Relaxed structures from a DFT study of interstitial N at the 1/2⟨110⟩ 60° dislocation in Al (Fm-3m)

They can include metastable forms and reference structures, such as a clean host or a free molecule. Learned potentials proposed many of the starting structures, and made any amorphous part.

The defect in the dipole's cell (Al630N), relaxed in PBEsol with the first 423 atoms held:
631
Lattice="43.3893 0 -0.7098 1.2841 27.7781 0.7352 0 0 8.5178" pbc="T T T"
Al 42.283 10.453 -0.291
Al 39.009 12.646 -0.262
Al 24.313 5.518 -0.17
Al 40.767 8.048 -0.192
Al 37.442 10.248 -0.186
Al 37.671 3.33 -0.068
Al 34.268 5.519 -0.109
Al 39.254 5.678 -0.104
Al 26.018 7.792 -0.125
Al 30.944 7.769 -0.119
Al 21.109 7.94 -0.125
Al 35.867 7.873 -0.133
Al 27.684 10.086 -0.096
Al 32.569 10.109 -0.125
Al 22.811 10.21 -0.08
Al 41.154 1.187 -0.003
Al 42.734 3.523 -0.03
Al 2.209 8.272 0.344
Al 3.698 10.674 0.251
Al 0.896 5.864 0.652
Al 2.873 1.386 0.794
Al 4.491 3.717 0.83
Al 44.328 24.488 0.819
Al 40.845 26.63 0.753
Al 41.233 19.77 0.943
Al 42.745 22.14 0.854
Al 8.019 1.49 0.991
Al 42.991 15.171 1.014
Al 39.718 17.365 1.043
Al 18.273 1.177 1.109
Al 13.153 1.408 1.09
Al 9.747 3.768 1.118
Al 6.125 5.994 1.135
Al 41.42 12.756 1.096
Al 38.171 14.949 1.142
Al 20.053 3.373 1.179
Al 14.944 3.61 1.175
Al 21.814 5.596 1.242
Al 43.195 8.152 1.166
Al 39.868 10.345 1.187
Al 36.594 12.546 1.214
Al 35.153 3.246 1.332
Al 31.78 5.468 1.298
Al 36.758 5.592 1.316
Al 16.768 5.804 1.251
Al 41.759 5.77 1.322
Al 11.492 6.012 1.274
Al 28.48 7.762 1.299
Al 33.406 7.808 1.298
Al 23.559 7.853 1.292
Al 18.676 8.045 1.302
Al 38.322 7.954 1.264
Al 13.914 8.303 1.338
Al 25.244 10.131 1.331
Al 30.127 10.079 1.312
Al 35.008 10.167 1.269
Al 38.609 1.086 1.392
Al 40.196 3.424 1.367
Al 9.278 8.399 1.398
Al 20.391 10.314 1.353
Al 15.6 10.571 1.396
Al 22.07 12.585 1.393
Al 17.28 12.84 1.433
Al 10.841 10.766 1.463
Al 12.485 13.056 1.479
Al 18.94 15.113 1.468
Al 14.131 15.335 1.505
Al 9.285 15.421 1.545
Al 15.8 17.611 1.541
Al 2.543 26.828 1.519
Al 4.59 8.361 1.597
Al 6.091 10.733 1.584
Al 7.673 13.087 1.55
Al 4.438 15.35 1.617
Al 1.169 17.57 1.647
Al 6.042 17.709 1.586
Al 10.927 17.733 1.557
Al 2.744 19.945 1.594
Al 17.502 19.881 1.586
Al 12.593 20.028 1.586
Al 7.667 20.05 1.58
Al 4.342 22.299 1.57
Al 14.298 22.302 1.631
Al 9.317 22.37 1.6
Al 5.97 24.639 1.578
Al 7.621 26.969 1.622
Al 2.851 12.971 1.67
Al 16.026 24.549 1.694
Al 10.992 24.67 1.651
Al 12.698 26.944 1.728
Al 1.298 10.569 1.763
Al 17.784 26.762 1.766
Al 1.9 3.621 2.147
Al 0.314 1.288 2.159
Al 3.465 5.945 2.217
Al 41.802 24.394 2.223
Al 43.389 26.731 2.198
Al 5.437 1.463 2.298
Al 43.678 19.864 2.326
Al 7.12 3.751 2.441
Al 43.83 12.869 2.449
Al 42.132 17.473 2.403
Al 15.714 1.298 2.523
Al 10.59 1.477 2.476
Al 42.283 10.453 2.548
Al 40.58 15.061 2.495
Al 17.508 3.488 2.596
Al 12.357 3.721 2.583
Al 40.767 8.048 2.648
Al 39.009 12.646 2.577
Al 24.312 5.518 2.669
Al 34.268 5.519 2.73
Al 19.304 5.694 2.663
Al 39.254 5.678 2.736
Al 14.176 5.92 2.684
Al 8.78 6.023 2.666
Al 26.018 7.792 2.714
Al 30.943 7.769 2.72
Al 21.109 7.94 2.714
Al 35.867 7.873 2.706
Al 16.274 8.166 2.736
Al 27.684 10.086 2.743
Al 32.569 10.109 2.714
Al 37.442 10.248 2.653
Al 41.154 1.187 2.837
Al 37.671 3.33 2.771
Al 42.734 3.523 2.809
Al 11.592 8.408 2.785
Al 22.811 10.21 2.76
Al 17.988 10.436 2.791
Al 13.221 10.698 2.846
Al 19.672 12.708 2.832
Al 6.946 8.365 2.88
Al 8.466 10.761 2.934
Al 14.886 12.964 2.875
Al 10.078 13.096 2.929
Al 16.541 15.235 2.907
Al 11.711 15.399 2.942
Al 18.22 17.507 2.947
Al 5.264 13.044 3.023
Al 6.861 15.402 2.995
Al 3.602 17.651 3.031
Al 8.484 17.739 2.988
Al 13.367 17.689 2.969
Al 5.204 20.01 3.003
Al 15.051 19.967 3.008
Al 10.131 20.057 3.002
Al 1.852 22.226 2.984
Al 6.83 22.35 3.002
Al 11.806 22.353 3.037
Al 3.457 24.572 2.968
Al 8.481 24.676 3.034
Al 5.082 26.911 2.983
Al 3.698 10.674 3.091
Al 2.017 15.271 3.087
Al 16.796 22.224 3.058
Al 13.506 24.626 3.097
Al 10.161 26.978 3.105
Al 2.209 8.272 3.184
Al 15.237 26.868 3.173
Al 0.896 5.864 3.491
Al 2.873 1.386 3.633
Al 40.845 26.63 3.592
Al 4.491 3.717 3.669
Al 42.745 22.14 3.694
Al 44.328 24.488 3.658
Al 8.019 1.49 3.83
Al 41.233 19.77 3.782
Al 18.273 1.177 3.948
Al 13.153 1.408 3.929
Al 41.42 12.756 3.935
Al 42.991 15.171 3.853
Al 39.718 17.365 3.882
Al 20.053 3.373 4.018
Al 14.944 3.61 4.014
Al 9.747 3.768 3.958
Al 6.125 5.994 3.974
Al 43.195 8.152 4.005
Al 39.868 10.345 4.027
Al 38.171 14.949 3.981
Al 31.78 5.468 4.137
Al 21.814 5.596 4.082
Al 16.768 5.804 4.09
Al 11.492 6.012 4.114
Al 28.48 7.762 4.138
Al 33.406 7.808 4.137
Al 23.559 7.853 4.131
Al 18.676 8.045 4.142
Al 38.322 7.954 4.104
Al 35.008 10.167 4.108
Al 36.594 12.546 4.053
Al 38.609 1.086 4.231
Al 35.153 3.246 4.171
Al 40.196 3.424 4.206
Al 36.758 5.592 4.155
Al 41.759 5.77 4.161
Al 13.914 8.303 4.177
Al 9.278 8.399 4.238
Al 25.244 10.131 4.17
Al 30.127 10.079 4.152
Al 20.391 10.314 4.192
Al 15.6 10.571 4.235
Al 22.07 12.585 4.233
Al 10.841 10.766 4.302
Al 17.28 12.84 4.272
Al 12.485 13.056 4.318
Al 18.94 15.113 4.308
Al 14.131 15.335 4.344
Al 4.59 8.361 4.436
Al 6.091 10.733 4.423
Al 7.673 13.087 4.389
Al 9.285 15.421 4.384
Al 15.8 17.611 4.38
Al 6.042 17.709 4.425
Al 10.927 17.733 4.397
Al 2.744 19.945 4.433
Al 17.502 19.881 4.426
Al 12.593 20.028 4.425
Al 7.667 20.05 4.419
Al 4.342 22.299 4.409
Al 9.317 22.37 4.44
Al 5.97 24.639 4.417
Al 2.543 26.828 4.358
Al 2.851 12.971 4.509
Al 4.438 15.35 4.456
Al 1.169 17.57 4.487
Al 14.298 22.302 4.47
Al 16.026 24.549 4.533
Al 10.992 24.67 4.49
Al 7.621 26.969 4.461
Al 1.298 10.569 4.602
Al 17.784 26.762 4.605
Al 12.698 26.944 4.567
Al 0.314 1.288 4.998
Al 1.9 3.621 4.986
Al 43.389 26.731 5.037
Al 5.437 1.463 5.137
Al 3.465 5.945 5.056
Al 41.802 24.394 5.062
Al 42.132 17.473 5.243
Al 43.678 19.864 5.165
Al 10.59 1.477 5.316
Al 7.12 3.751 5.281
Al 43.83 12.869 5.289
Al 40.58 15.061 5.334
Al 15.714 1.298 5.362
Al 17.508 3.488 5.436
Al 12.357 3.721 5.422
Al 42.283 10.453 5.387
Al 39.009 12.646 5.417
Al 24.312 5.518 5.508
Al 19.304 5.694 5.502
Al 14.176 5.92 5.523
Al 8.78 6.023 5.506
Al 35.867 7.873 5.545
Al 40.767 8.048 5.487
Al 37.442 10.248 5.493
Al 37.671 3.33 5.61
Al 42.734 3.523 5.648
Al 34.268 5.519 5.57
Al 39.254 5.678 5.575
Al 26.018 7.792 5.553
Al 30.944 7.769 5.56
Al 21.109 7.94 5.553
Al 16.274 8.166 5.576
Al 11.592 8.408 5.624
Al 27.684 10.086 5.582
Al 32.569 10.109 5.554
Al 22.811 10.21 5.599
Al 17.988 10.436 5.63
Al 41.154 1.187 5.676
Al 6.946 8.365 5.72
Al 13.221 10.698 5.685
Al 19.672 12.708 5.671
Al 14.886 12.964 5.714
Al 16.541 15.235 5.746
Al 8.466 10.761 5.773
Al 10.078 13.096 5.768
Al 6.861 15.402 5.835
Al 11.711 15.399 5.781
Al 18.22 17.507 5.787
Al 8.484 17.739 5.827
Al 13.367 17.689 5.809
Al 5.204 20.01 5.842
Al 15.051 19.967 5.847
Al 10.131 20.057 5.841
Al 1.852 22.226 5.823
Al 6.83 22.35 5.841
Al 3.457 24.572 5.807
Al 5.082 26.911 5.823
Al 3.698 10.674 5.93
Al 5.264 13.044 5.863
Al 2.017 15.271 5.926
Al 3.602 17.651 5.871
Al 16.796 22.224 5.897
Al 11.806 22.353 5.877
Al 13.506 24.626 5.936
Al 8.481 24.676 5.873
Al 10.161 26.978 5.945
Al 2.209 8.272 6.023
Al 15.237 26.868 6.012
Al 0.896 5.864 6.33
Al 40.845 26.63 6.432
Al 2.873 1.386 6.472
Al 4.491 3.717 6.508
Al 42.745 22.14 6.533
Al 44.328 24.488 6.497
Al 41.233 19.77 6.622
Al 8.019 1.49 6.669
Al 42.991 15.171 6.692
Al 39.718 17.365 6.722
Al 18.273 1.177 6.787
Al 13.153 1.408 6.769
Al 9.747 3.768 6.797
Al 6.125 5.994 6.814
Al 43.195 8.152 6.845
Al 41.42 12.756 6.775
Al 38.171 14.949 6.82
Al 20.053 3.373 6.858
Al 14.944 3.61 6.853
Al 21.814 5.596 6.921
Al 16.768 5.804 6.929
Al 38.322 7.954 6.943
Al 35.008 10.167 6.948
Al 39.868 10.345 6.866
Al 36.594 12.546 6.893
Al 35.153 3.246 7.01
Al 40.196 3.424 7.046
Al 31.78 5.468 6.976
Al 36.758 5.592 6.995
Al 41.759 5.77 7
Al 11.493 6.012 6.953
Al 28.48 7.762 6.977
Al 33.406 7.808 6.976
Al 23.559 7.853 6.971
Al 18.676 8.045 6.981
Al 13.914 8.303 7.016
Al 25.244 10.131 7.01
Al 30.127 10.079 6.991
Al 20.391 10.314 7.032
Al 38.609 1.086 7.071
Al 9.278 8.399 7.077
Al 15.6 10.571 7.074
Al 10.841 10.766 7.142
Al 22.07 12.585 7.072
Al 17.28 12.84 7.112
Al 18.94 15.113 7.147
Al 7.673 13.087 7.228
Al 12.485 13.056 7.157
Al 14.131 15.335 7.183
Al 9.285 15.421 7.223
Al 15.8 17.611 7.219
Al 10.927 17.733 7.236
Al 4.342 22.299 7.248
Al 2.543 26.828 7.197
Al 4.59 8.361 7.275
Al 6.091 10.733 7.262
Al 2.851 12.971 7.348
Al 4.438 15.35 7.295
Al 1.169 17.57 7.326
Al 6.042 17.709 7.265
Al 2.744 19.945 7.273
Al 17.502 19.881 7.265
Al 12.593 20.028 7.264
Al 7.667 20.05 7.258
Al 14.298 22.302 7.31
Al 9.317 22.37 7.279
Al 5.97 24.639 7.256
Al 10.992 24.67 7.33
Al 7.621 26.969 7.301
Al 1.298 10.569 7.442
Al 16.026 24.549 7.372
Al 17.784 26.762 7.445
Al 12.698 26.944 7.406
Al 0.314 1.288 7.838
Al 1.9 3.621 7.826
Al 3.465 5.945 7.895
Al 41.802 24.394 7.901
Al 43.389 26.731 7.876
Al 5.437 1.463 7.977
Al 43.678 19.864 8.005
Al 7.12 3.751 8.12
Al 43.83 12.869 8.128
Al 42.132 17.473 8.082
Al 15.714 1.298 8.202
Al 10.59 1.477 8.155
Al 40.58 15.061 8.174
Al 17.508 3.488 8.275
Al 12.357 3.721 8.262
Al 19.304 5.694 8.341
Al 8.78 6.023 8.345
Al 14.176 5.92 8.362
Al 16.274 8.166 8.415
Al 11.592 8.408 8.464
Al 17.988 10.436 8.47
Al 13.221 10.698 8.524
Al 19.672 12.708 8.511
Al 6.946 8.365 8.559
Al 8.466 10.761 8.613
Al 14.886 12.964 8.553
Al 10.078 13.096 8.607
Al 16.541 15.235 8.586
Al 11.711 15.399 8.621
Al 18.22 17.507 8.626
Al 13.367 17.689 8.648
Al 3.457 24.572 8.647
Al 5.264 13.044 8.702
Al 6.861 15.402 8.674
Al 3.602 17.651 8.71
Al 8.484 17.739 8.667
Al 5.204 20.01 8.681
Al 15.051 19.967 8.687
Al 10.131 20.057 8.68
Al 1.852 22.226 8.663
Al 16.796 22.224 8.737
Al 6.83 22.35 8.681
Al 11.806 22.353 8.716
Al 8.481 24.676 8.713
Al 5.082 26.911 8.662
Al 2.017 15.271 8.766
Al 13.506 24.626 8.776
Al 10.161 26.978 8.784
Al 15.237 26.868 8.852
Al 25.915 0.877 -0.27
Al 20.827 1.059 -0.306
Al 30.993 0.857 -0.161
Al 27.618 3.151 -0.189
Al 22.587 3.271 -0.233
Al 34.175 12.469 -0.157
Al 36.07 0.994 -0.057
Al 32.638 3.182 -0.116
Al 29.293 5.45 -0.14
Al 29.327 12.39 -0.082
Al 30.943 14.716 -0.085
Al 24.478 12.483 -0.044
Al 26.124 14.757 -0.017
Al 29.323 19.398 0.063
Al 24.7 19.522 0.137
Al 27.02 21.788 0.234
Al 23.663 24.215 0.287
Al 32.552 21.832 0.435
Al 28.878 24.056 0.355
Al 25.464 26.413 0.372
Al 30.608 26.337 0.482
Al 34.149 24.12 0.649
Al 35.753 26.444 0.671
Al 37.725 21.953 0.814
Al 39.271 24.295 0.783
Al 23.376 0.951 1.127
Al 36.396 19.548 1.107
Al 28.451 0.842 1.196
Al 25.105 3.193 1.204
Al 34.914 17.144 1.206
Al 33.531 0.912 1.32
Al 30.128 3.145 1.266
Al 26.805 5.467 1.263
Al 31.753 12.412 1.306
Al 33.351 14.775 1.276
Al 26.899 12.416 1.36
Al 28.533 14.708 1.375
Al 23.723 14.854 1.426
Al 30.145 17.039 1.365
Al 31.65 19.447 1.42
Al 25.386 17.115 1.463
Al 20.622 17.384 1.51
Al 27.019 19.379 1.532
Al 22.336 19.658 1.569
Al 29.789 21.794 1.646
Al 24.397 21.906 1.627
Al 19.299 22.129 1.64
Al 26.241 24.11 1.717
Al 21.1 24.337 1.705
Al 28.026 26.344 1.824
Al 22.892 26.528 1.779
Al 31.517 24.061 1.888
Al 33.183 26.365 2.008
Al 35.172 21.876 2.102
Al 38.302 26.533 2.141
Al 36.728 24.203 2.155
Al 40.246 22.047 2.271
Al 38.803 19.665 2.42
Al 20.829 1.059 2.534
Al 37.312 17.25 2.536
Al 25.918 0.874 2.575
Al 22.585 3.272 2.607
Al 35.763 14.849 2.629
Al 30.992 0.854 2.68
Al 27.619 3.152 2.651
Al 32.64 3.182 2.724
Al 29.294 5.45 2.699
Al 34.174 12.467 2.683
Al 30.943 14.716 2.749
Al 32.521 17.082 2.712
Al 34.016 19.454 2.683
Al 36.073 0.995 2.783
Al 29.327 12.389 2.757
Al 24.479 12.482 2.796
Al 26.124 14.754 2.823
Al 27.77 17.036 2.843
Al 21.33 14.982 2.868
Al 23.007 17.25 2.909
Al 29.326 19.415 2.912
Al 24.698 19.52 2.974
Al 19.933 19.776 3
Al 27.039 21.797 3.017
Al 21.826 22.02 3.055
Al 28.874 24.058 3.145
Al 23.661 24.214 3.128
Al 18.556 24.45 3.123
Al 32.56 21.83 3.248
Al 25.469 26.41 3.214
Al 20.338 26.646 3.192
Al 30.605 26.334 3.313
Al 34.155 24.117 3.485
Al 35.753 26.442 3.512
Al 39.273 24.297 3.623
Al 37.73 21.953 3.655
Al 36.397 19.552 3.945
Al 28.447 0.838 4.039
Al 23.377 0.951 3.966
Al 25.105 3.193 4.043
Al 34.909 17.148 4.046
Al 30.126 3.143 4.106
Al 26.804 5.467 4.102
Al 31.753 12.41 4.145
Al 33.35 14.772 4.117
Al 33.535 0.914 4.157
Al 26.898 12.413 4.199
Al 28.533 14.708 4.211
Al 30.149 17.03 4.195
Al 23.723 14.857 4.265
Al 25.385 17.118 4.3
Al 31.65 19.451 4.253
Al 20.623 17.383 4.351
Al 27.02 19.402 4.365
Al 22.333 19.652 4.407
Al 29.95 21.774 4.385
Al 24.381 21.896 4.467
Al 19.3 22.129 4.478
Al 21.098 24.337 4.546
Al 26.252 24.089 4.563
Al 22.897 26.526 4.619
Al 31.554 24.086 4.71
Al 28.027 26.329 4.665
Al 33.184 26.369 4.849
Al 35.172 21.88 4.94
Al 36.724 24.204 4.994
Al 38.304 26.534 4.982
Al 40.245 22.046 5.111
Al 38.804 19.664 5.259
Al 25.919 0.876 5.409
Al 20.827 1.058 5.373
Al 22.585 3.271 5.445
Al 37.309 17.253 5.375
Al 30.991 0.855 5.518
Al 27.618 3.151 5.49
Al 29.295 5.449 5.541
Al 34.176 12.468 5.523
Al 35.762 14.849 5.469
Al 34.011 19.46 5.52
Al 36.073 0.994 5.621
Al 32.638 3.183 5.561
Al 29.326 12.393 5.595
Al 24.478 12.48 5.634
Al 30.941 14.722 5.591
Al 32.514 17.082 5.553
Al 26.12 14.749 5.662
Al 21.331 14.982 5.708
Al 27.756 17.007 5.678
Al 23.01 17.252 5.748
Al 29.33 19.282 5.733
Al 24.693 19.518 5.811
Al 19.934 19.776 5.84
Al 27.065 21.768 5.883
Al 21.819 22.019 5.894
N 28.937 22.15 5.938
Al 28.912 24.068 6.019
Al 23.663 24.215 5.969
Al 18.555 24.45 5.963
Al 20.338 26.646 6.032
Al 32.581 21.841 6.093
Al 25.463 26.412 6.051
Al 30.603 26.327 6.155
Al 34.152 24.125 6.329
Al 35.75 26.444 6.35
Al 37.724 21.955 6.494
Al 39.272 24.297 6.461
Al 23.377 0.953 6.805
Al 36.392 19.554 6.784
Al 28.453 0.844 6.875
Al 30.129 3.146 6.946
Al 25.105 3.193 6.882
Al 26.804 5.466 6.941
Al 34.908 17.148 6.882
Al 33.534 0.915 6.997
Al 26.898 12.414 7.037
Al 31.752 12.411 6.984
Al 33.35 14.772 6.956
Al 28.532 14.704 7.053
Al 23.723 14.856 7.107
Al 30.147 17.016 7.055
Al 25.387 17.12 7.138
Al 31.644 19.452 7.082
Al 20.624 17.384 7.19
Al 27.018 19.391 7.213
Al 22.334 19.653 7.249
Al 24.381 21.897 7.302
Al 19.301 22.129 7.319
Al 29.999 21.762 7.446
Al 26.255 24.088 7.395
Al 21.097 24.337 7.386
Al 28.025 26.339 7.503
Al 22.898 26.524 7.456
Al 31.536 24.084 7.583
Al 33.187 26.37 7.686
Al 35.161 21.88 7.783
Al 36.726 24.203 7.835
Al 38.305 26.534 7.82
Al 40.245 22.046 7.95
Al 38.802 19.665 8.098
Al 37.309 17.251 8.213
Al 35.763 14.848 8.307
Al 32.521 17.084 8.391
Al 34.007 19.46 8.362
Al 21.331 14.982 8.547
Al 27.767 17.037 8.522
Al 23.01 17.251 8.587
Al 19.935 19.777 8.679
Al 21.829 22.021 8.733
Al 18.555 24.45 8.8
Al 20.338 26.646 8.871
